Relaxed surfaces of BiCuPdS3 (P212121)

Miller indices refer to the conventional cell with roughly a = 5.0 Å, b = 7.8 Å, c = 12.8 Å. A slab's termination, or an adsorbate's site, needn't be the most stable one. Unless it was free, the lattice is the bulk crystal's, which may come from another functional.

A (001) slab (4 Bi, 4 Cu, 4 Pd and 12 S atoms), relaxed in r2SCAN:
24
Lattice="4.9814 0 0 0 7.6901 0 0 0 25.6307" pbc="T T F"
S 3.913 0.934 7.42
S 3.924 4.884 7.438
Cu 3.048 2.909 7.795
Bi 2.197 6.748 8.048
S 1.161 2.916 9
Pd 4.909 0.992 9.583
Pd 4.932 4.846 9.603
S 3.674 6.761 10.184
Bi 2.761 2.929 11.213
S 1.046 0.97 11.674
S 1.039 4.87 11.73
Cu 2.268 6.772 12.015
Cu 4.759 4.763 13.616
S 3.529 6.666 13.9
S 3.537 2.875 13.957
Bi 0.271 0.916 14.418
S 1.184 4.775 15.446
Pd 2.418 2.853 16.048
Pd 2.441 6.689 16.028
S 3.652 0.929 16.631
Bi 4.688 4.787 17.583
Cu 0.557 0.936 17.836
S 1.422 2.911 18.21
S 1.433 6.651 18.193
